Relaxed crystal structures

Li2TcCl6 (P-31m), relaxed in r2SCAN:
{"group": "P-31m", "cell": {"a": 6.162, "c": 5.619}, "sites": [["Tc", "1a", 0, 0, 0], ["Li", "2d", "1/3", "2/3", 0.5], ["Cl", "6k", 0.317, 0, 0.2388]]}

Ge2RuO6 (P-31m), relaxed in r2SCAN:
{"group": "P-31m", "cell": {"a": 4.844, "c": 4.287}, "sites": [["Ru", "1a", 0, 0, 0], ["Ge", "2d", "1/3", "2/3", 0.5], ["O", "6k", 0.345, 0, 0.2633]]}

Ag2TcBr6 (P-31m), relaxed in r2SCAN:
{"group": "P-31m", "cell": {"a": 6.698, "c": 6.183}, "sites": [["Tc", "1a", 0, 0, 0], ["Ag", "2d", "1/3", "2/3", 0.5], ["Br", "6k", 0.3127, 0, 0.2313]]}

Ge2ReO6 (P-31m), relaxed in r2SCAN:
{"group": "P-31m", "cell": {"a": 4.857, "c": 4.343}, "sites": [["Re", "1a", 0, 0, 0], ["Ge", "2d", "1/3", "2/3", 0.5], ["O", "6k", 0.3475, 0, 0.2651]]}
